Relaxed surfaces of As4O6XeNe (Cm)

Miller indices refer to the conventional cell with roughly a = 6.8 Å, b = 20.4 Å, c = 4.5 Å, beta = 128.8°. A slab's termination, or an adsorbate's site, needn't be the most stable one. Unless it was free, the lattice is the bulk crystal's, which may come from another functional.

A (010) slab (16 As, 4 Ne, 24 O and 4 Xe atoms), relaxed in r2SCAN+rVV10:
48
Lattice="4.5192 0 0 -0.5462 10.7789 0 0 0 34.2418" pbc="T T F"
Xe 0.118 4.381 7.218
Ne 2.406 1.481 7.411
As 0.05 1.395 10.276
As -0.223 6.8 10.28
O 2.859 0.886 10.387
O 2.586 6.28 10.359
O 0.324 5.184 10.849
O 0.051 10.554 10.831
As 2.037 4.668 10.961
As 1.765 10.049 10.982
O 0.186 2.36 11.763
O -0.111 7.757 11.775
O 2.293 5.068 12.692
O 1.995 10.456 12.715
As -0.079 1.97 13.495
As -0.373 7.354 13.503
O 2.728 2.489 13.599
O 2.434 7.872 13.61
O 0.47 3.583 14.093
O 0.175 8.965 14.11
As 2.183 4.099 14.18
As 1.888 9.48 14.198
Xe 2.089 1.594 17.121
Ne 4.273 4.274 17.121
Xe 1.816 6.969 17.121
Ne 3.998 9.659 17.121
As 1.888 9.48 20.044
O 0.47 3.583 20.148
As 2.183 4.099 20.062
O 0.175 8.965 20.132
O 2.728 2.489 20.642
O 2.434 7.872 20.632
As -0.079 1.97 20.747
As -0.373 7.354 20.738
O 2.293 5.068 21.55
O 1.995 10.456 21.527
O 0.186 2.36 22.479
O -0.111 7.757 22.467
As 2.037 4.668 23.281
As 1.765 10.049 23.26
O 0.324 5.184 23.393
O 0.051 10.554 23.411
O 2.859 0.886 23.855
O 2.586 6.28 23.883
As 0.05 1.395 23.966
As -0.223 6.8 23.962
Ne 2.406 1.481 26.831
Xe 0.118 4.381 27.024

A (010) slab (8 As, 2 Ne, 12 O and 2 Xe atoms), relaxed in r2SCAN+rVV10 with the first 8 atoms held:
24
Lattice="4.5192 0 0 -0.2731 5.3895 0 0 0 31.2396" pbc="T T F"
O 0.25 2.378 11.659
O 2.373 5.072 12.612
As 0.002 1.941 13.406
O 2.783 2.449 13.549
O 0.526 3.577 14.041
As 2.261 4.094 14.119
Xe 2.001 1.505 17.121
Ne 4.204 4.181 17.121
Xe 0.006 4.402 7.11
Ne 2.406 1.727 7.412
As 0.134 1.401 10.178
O 2.942 0.885 10.275
O 0.407 5.181 10.762
As 2.12 4.664 10.882
O 0.421 3.504 20.145
As 2.133 4.02 20.057
O 2.68 2.411 20.641
As 4.392 1.891 20.745
O 2.238 4.994 21.542
O 0.139 2.281 22.476
As 2.001 4.585 23.274
O 0.287 5.093 23.419
O 2.821 0.809 23.872
As 0.011 1.324 23.97

A (010) slab (24 As, 6 Ne, 36 O and 6 Xe atoms), relaxed in r2SCAN+rVV10 with the first 28 atoms held:
72
Lattice="4.5192 0 0 -0.5462 10.7789 0 0 0 44.2127" pbc="T T F"
Xe 2.001 1.505 17.121
Ne 4.204 4.181 17.121
Xe 1.728 6.894 17.121
Ne 3.931 9.57 17.121
As 2.261 4.094 20.123
As 1.988 9.483 20.123
O 0.526 3.577 20.201
O 0.253 8.967 20.201
O 2.783 2.449 20.692
O 2.51 7.838 20.692
As 0.002 1.941 20.836
As -0.271 7.331 20.836
O 2.373 5.072 21.63
O 2.1 10.462 21.63
O 0.25 2.378 22.582
O -0.023 7.767 22.582
As 2.125 4.636 23.377
As 1.852 10.026 23.377
O 0.387 5.143 23.52
O 0.114 10.533 23.52
O 2.922 0.882 24.012
O 2.649 6.272 24.012
As 0.138 1.399 24.09
As -0.136 6.788 24.09
Ne 2.081 1.486 27.092
Xe 4.124 4.199 27.092
Ne 1.808 6.876 27.092
Xe 3.851 9.589 27.092
Xe 0.141 4.357 7.218
Ne 2.43 1.457 7.411
As 0.074 1.371 10.276
As -0.199 6.776 10.28
O 2.882 0.861 10.387
O 2.609 6.256 10.359
O 0.347 5.16 10.849
O 0.075 10.53 10.831
As 2.06 4.644 10.961
As 1.789 10.025 10.982
O 0.21 2.336 11.763
O -0.088 7.733 11.775
O 2.316 5.044 12.692
O 2.019 10.432 12.715
As -0.055 1.946 13.495
As -0.349 7.329 13.503
O 2.752 2.464 13.599
O 2.457 7.848 13.61
O 0.494 3.559 14.093
O 0.199 8.941 14.11
As 2.206 4.075 14.18
As 1.911 9.456 14.198
As 0.061 1.372 30.015
As -0.19 6.77 30.033
O 2.868 0.857 30.102
O 2.617 6.254 30.119
O 0.356 5.159 30.613
O 0.061 10.542 30.603
As 2.068 4.64 30.718
As 1.774 10.024 30.709
O 0.169 2.348 31.498
O -0.08 7.739 31.521
O 2.333 5.03 32.45
O 2.035 10.427 32.438
As -0.061 1.94 33.231
As -0.336 7.338 33.251
O 2.744 2.445 33.382
O 2.47 7.855 33.364
O 0.486 3.556 33.826
As 2.197 4.065 33.937
O 0.213 8.951 33.854
As 1.924 9.47 33.933
Ne 0.033 4.152 36.802
Xe 2.264 7.052 36.995
